Relaxed crystal structures

Ni3CoTe8 (P-3m1), relaxed in r2SCAN:
{"group": "P-3m1", "cell": {"a": 7.699, "c": 5.514}, "sites": [["Co", "1a", 0, 0, 0], ["Ni", "3e", 0.5, 0, 0], ["Te", "6i", 0.164, 0.836, 0.2359], ["Te", "2d", "1/3", "2/3", 0.7734]]}

LiNi5O6 (C2/m), relaxed in r2SCAN:
{"group": "C2/m", "cell": {"a": 5.063, "b": 8.753, "c": 5.055, "beta": 109.8}, "sites": [["Li", "2b", 0, 0.5, 0], ["Ni", "4g", 0, 0.1677, 0], ["Ni", "2c", 0, 0, 0.5], ["Ni", "4h", 0, 0.6662, 0.5], ["O", "4i", 0.227, 0, 0.2715], ["O", "8j", 0.2568, 0.3332, 0.2542]]}

Ni7GaO12 (R3), relaxed in r2SCAN:
{"group": "R3", "cell": {"a": 4.865, "c": 26.481}, "sites": [["Ga", "3a", 0, 0, 0.0695], ["Ni", "3a", 0, 0, 0.1712], ["Ni", "3a", 0, 0, 0.3264], ["Ni", "3a", 0, 0, 0.4268], ["Ni", "3a", 0, 0, 0.5728], ["Ni", "3a", 0, 0, 0.6704], ["Ni", "3a", 0, 0, 0.8279], ["Ni", "3a", 0, 0, 0.9265], ["O", "9b", 0.7046, 0.0119, 0.1264], ["O", "9b", 0.3044, -0.014, 0.3736], ["O", "9b", 0.7061, 0.0076, 0.625], ["O", "9b", 0.3004, -0.0108, 0.8725]]}

Ni3IrO8 (P2/m), relaxed in r2SCAN:
{"group": "P2/m", "cell": {"a": 4.377, "b": 5.91, "c": 4.317, "beta": 90.51}, "sites": [["Ir", "1a", 0, 0, 0], ["Ni", "1b", 0, 0.5, 0], ["Ni", "2l", 0.5, 0.2555, 0.5], ["O", "2m", 0.3122, 0, 0.2991], ["O", "2n", 0.3184, 0.5, 0.2957], ["O", "4o", 0.8107, 0.254, 0.2057]]}

Ni2PtIrO8 (Cmmm), relaxed in r2SCAN:
{"group": "Cmmm", "cell": {"a": 6.205, "b": 6.451, "c": 6.106}, "sites": [["Ni", "4k", 0, 0, 0.2495], ["Pt", "2b", 0.5, 0, 0], ["Ir", "2c", 0.5, 0, 0.5], ["O", "4g", 0.1919, 0, 0], ["O", "4h", 0.199, 0, 0.5], ["O", "8n", 0, 0.3068, 0.2537]]}

Ni2PdIrO8 (Cmm2), relaxed in r2SCAN:
{"group": "Cmm2", "cell": {"a": 6.207, "b": 6.282, "c": 6.057}, "sites": [["Ir", "2a", 0, 0, 0], ["Ni", "2a", 0, 0, 0.5065], ["Pd", "2b", 0, 0.5, 0.2609], ["Ni", "2b", 0, 0.5, 0.7527], ["O", "4d", 0.302, 0, 0.9988], ["O", "4d", 0.3027, 0, 0.5144], ["O", "4e", 0, 0.1883, 0.2556], ["O", "4e", 0, 0.1961, 0.753]]}

Ni2PtRhO8 (P2/m), relaxed in r2SCAN:
{"group": "P2/m", "cell": {"a": 4.469, "b": 5.989, "c": 4.297, "beta": 90.27}, "sites": [["Rh", "1a", 0, 0, 0], ["Pt", "1b", 0, 0.5, 0], ["Ni", "2l", 0.5, 0.2494, 0.5], ["O", "2m", 0.3419, 0, 0.2761], ["O", "2n", 0.3522, 0.5, 0.2733], ["O", "4o", 0.8336, 0.2484, 0.2402]]}

Ni4PdPtIr2O16 (Cmm2), relaxed in r2SCAN:
{"group": "Cmm2", "cell": {"a": 6.207, "b": 6.408, "c": 12.174}, "sites": [["Ni", "2a", 0, 0, 0.125], ["Ni", "2a", 0, 0, 0.3731], ["Ni", "2a", 0, 0, 0.6237], ["Ni", "2a", 0, 0, 0.8748], ["Pt", "2b", 0, 0.5, 0.0013], ["Pd", "2b", 0, 0.5, 0.2484], ["Ir", "2b", 0, 0.5, 0.4968], ["Ir", "2b", 0, 0.5, 0.7495], ["O", "4d", 0.1905, 0, 0.0009], ["O", "4d", 0.1873, 0, 0.2482], ["O", "4d", 0.2003, 0, 0.4985], ["O", "4d", 0.2009, 0, 0.7488], ["O", "4e", 0, 0.3036, 0.1245], ["O", "4e", 0, 0.3041, 0.376], ["O", "4e", 0, 0.3069, 0.6234], ["O", "4e", 0, 0.3061, 0.8727]]}

Ni2PtIrO8 (Cmmm), relaxed in r2SCAN:
{"group": "Cmmm", "cell": {"a": 6.199, "b": 6.447, "c": 12.225}, "sites": [["Ni", "2a", 0, 0, 0], ["Ni", "2d", 0, 0, 0.5], ["Ni", "4k", 0, 0, 0.2497], ["Pt", "4l", 0, 0.5, 0.1247], ["Ir", "4l", 0, 0.5, 0.3745], ["O", "4i", 0, 0.306, 0], ["O", "4j", 0, 0.3073, 0.5], ["O", "8n", 0, 0.3068, 0.2516], ["O", "8o", 0.1912, 0, 0.1246], ["O", "8o", 0.2001, 0, 0.375]]}

Ni2PtIrO8 (Cmm2), relaxed in HSE06:
{"group": "Cmm2", "cell": {"a": 6.184, "b": 6.241, "c": 6.126}, "sites": [["Ir", "2a", 0, 0, 0], ["Ni", "2a", 0, 0, 0.5022], ["Pt", "2b", 0, 0.5, 0.2565], ["Ni", "2b", 0, 0.5, 0.752], ["O", "4d", 0.3016, 0, 1.0027], ["O", "4d", 0.3016, 0, 0.5058], ["O", "4e", 0, 0.189, 0.2491], ["O", "4e", 0, 0.1973, 0.7579]]}

Ni8PdPt3Ir4O32 (Pmm2), relaxed in r2SCAN:
{"group": "Pmm2", "cell": {"a": 6.204, "b": 6.44, "c": 12.192}, "sites": [["Ni", "1a", 0, 0, 0.125], ["Ni", "1a", 0, 0, 0.376], ["Ni", "1a", 0, 0, 0.6254], ["Ni", "1a", 0, 0, 0.8755], ["Ni", "1d", 0.5, 0.5, 0.1266], ["Ni", "1d", 0.5, 0.5, 0.3741], ["Ni", "1d", 0.5, 0.5, 0.6252], ["Ni", "1d", 0.5, 0.5, 0.8765], ["Pt", "1b", 0, 0.5, 0.0027], ["Pd", "1b", 0, 0.5, 0.25], ["Ir", "1b", 0, 0.5, 0.4981], ["Ir", "1b", 0, 0.5, 0.751], ["Pt", "1c", 0.5, 0, 0.0003], ["Ir", "1c", 0.5, 0, 0.2507], ["Pt", "1c", 0.5, 0, 0.5007], ["Ir", "1c", 0.5, 0, 0.7504], ["O", "2f", 0.3091, 0.5, 0.0027], ["O", "2f", 0.3128, 0.5, 0.2496], ["O", "2f", 0.3002, 0.5, 0.4992], ["O", "2f", 0.2994, 0.5, 0.7506], ["O", "2g", 0, 0.3034, 0.1262], ["O", "2g", 0, 0.3054, 0.3762], ["O", "2g", 0, 0.3085, 0.6251], ["O", "2g", 0, 0.3071, 0.8746], ["O", "2e", 0.192, 0, 0.0001], ["O", "2e", 0.1996, 0, 0.2508], ["O", "2e", 0.1921, 0, 0.501], ["O", "2e", 0.1989, 0, 0.7503], ["O", "2h", 0.5, 0.1921, 0.1271], ["O", "2h", 0.5, 0.193, 0.3744], ["O", "2h", 0.5, 0.1943, 0.6271], ["O", "2h", 0.5, 0.1937, 0.8735]]}

Ni2PtIrO8 (Cmmm), relaxed in r2SCAN+U:
{"group": "Cmmm", "cell": {"a": 6.258, "b": 6.494, "c": 6.146}, "sites": [["Ni", "4k", 0, 0, 0.249], ["Pt", "2b", 0.5, 0, 0], ["Ir", "2c", 0.5, 0, 0.5], ["O", "4g", 0.1957, 0, 0], ["O", "4h", 0.2049, 0, 0.5], ["O", "8n", 0, 0.3103, 0.2538]]}

Ni8PdPt3Ir4O32 (Pmm2), relaxed in r2SCAN:
{"group": "Pmm2", "cell": {"a": 6.214, "b": 6.277, "c": 12.185}, "sites": [["Ir", "1a", 0, 0, 0], ["Ir", "1a", 0, 0, 0.4987], ["Ni", "1a", 0, 0, 0.252], ["Ni", "1a", 0, 0, 0.7522], ["Ir", "1d", 0.5, 0.5, -0.0008], ["Ir", "1d", 0.5, 0.5, 0.4991], ["Ni", "1d", 0.5, 0.5, 0.2533], ["Ni", "1d", 0.5, 0.5, 0.7532], ["Pd", "1b", 0, 0.5, 0.1303], ["Pt", "1b", 0, 0.5, 0.6294], ["Ni", "1b", 0, 0.5, 0.375], ["Ni", "1b", 0, 0.5, 0.877], ["Pt", "1c", 0.5, 0, 0.1295], ["Pt", "1c", 0.5, 0, 0.6293], ["Ni", "1c", 0.5, 0, 0.3762], ["Ni", "1c", 0.5, 0, 0.8766], ["O", "2e", 0.3029, 0, 0.0009], ["O", "2e", 0.3024, 0, 0.2552], ["O", "2e", 0.303, 0, 0.5001], ["O", "2e", 0.3022, 0, 0.755], ["O", "2f", 0.1978, 0.5, -0.0004], ["O", "2f", 0.1972, 0.5, 0.2566], ["O", "2f", 0.1959, 0.5, 0.4993], ["O", "2f", 0.1965, 0.5, 0.756], ["O", "2g", 0, 0.188, 0.1275], ["O", "2g", 0, 0.1952, 0.3755], ["O", "2g", 0, 0.1897, 0.6265], ["O", "2g", 0, 0.1961, 0.877], ["O", "2h", 0.5, 0.3107, 0.1269], ["O", "2h", 0.5, 0.3038, 0.3768], ["O", "2h", 0.5, 0.3106, 0.6266], ["O", "2h", 0.5, 0.3038, 0.8768]]}

Ni8PdPt3Ir4O32 (P2), relaxed in r2SCAN:
{"group": "P2", "cell": {"a": 8.6, "b": 5.409, "c": 10.073, "beta": 90.31}, "sites": [["Pd", "1a", 0, 0.1503, 0], ["Pt", "1b", 0, 0.1502, 0.5], ["Pt", "1c", 0.5, 0.1502, 0], ["Pt", "1d", 0.5, 0.1509, 0.5], ["Ir", "2e", 0.0001, 0.8455, 0.2481], ["Ir", "2e", 0.5003, 0.8443, 0.2502], ["Ni", "2e", 0.249, 0.6366, 0.0008], ["Ni", "2e", 0.2495, 0.638, 0.5], ["Ni", "2e", 0.2499, 0.3608, 0.2498], ["Ni", "2e", 0.2492, 0.3593, 0.7503], ["O", "2e", 0.133, 0.4016, 0.0888], ["O", "2e", 0.6317, 0.4013, 0.087], ["O", "2e", 0.1311, 0.4015, 0.5874], ["O", "2e", 0.6318, 0.4019, 0.5875], ["O", "2e", 0.1313, 0.6157, 0.3298], ["O", "2e", 0.632, 0.615, 0.3305], ["O", "2e", 0.131, 0.6152, 0.8316], ["O", "2e", 0.6304, 0.6138, 0.8308], ["O", "2e", 0.1185, 0.1132, 0.3317], ["O", "2e", 0.6189, 0.1128, 0.3322], ["O", "2e", 0.1191, 0.1119, 0.8322], ["O", "2e", 0.618, 0.1127, 0.8317], ["O", "2e", 0.1274, 0.8839, 0.0878], ["O", "2e", 0.6259, 0.8845, 0.0873], ["O", "2e", 0.1251, 0.885, 0.5879], ["O", "2e", 0.6257, 0.8851, 0.5874]]}

Ni8PdPt3Ir4O32 (Pmmm), relaxed in r2SCAN:
{"group": "Pmmm", "cell": {"a": 6.207, "b": 6.447, "c": 12.173}, "sites": [["Ni", "2q", 0, 0, 0.1239], ["Ni", "2q", 0, 0, 0.3748], ["Ni", "2t", 0.5, 0.5, 0.1249], ["Ni", "2t", 0.5, 0.5, 0.3751], ["Pd", "1b", 0.5, 0, 0], ["Pt", "1d", 0.5, 0, 0.5], ["Pt", "1e", 0, 0.5, 0], ["Pt", "1g", 0, 0.5, 0.5], ["Ir", "2r", 0, 0.5, 0.25], ["Ir", "2s", 0.5, 0, 0.2483], ["O", "2i", 0.1876, 0, 0], ["O", "2j", 0.1921, 0, 0.5], ["O", "2k", 0.308, 0.5, 0], ["O", "2l", 0.3083, 0.5, 0.5], ["O", "4u", 0, 0.3064, 0.3731], ["O", "4u", 0, 0.3069, 0.1269], ["O", "4v", 0.5, 0.1931, 0.3724], ["O", "4v", 0.5, 0.1949, 0.1267], ["O", "4w", 0.1984, 0, 0.2487], ["O", "4x", 0.301, 0.5, 0.2501]]}
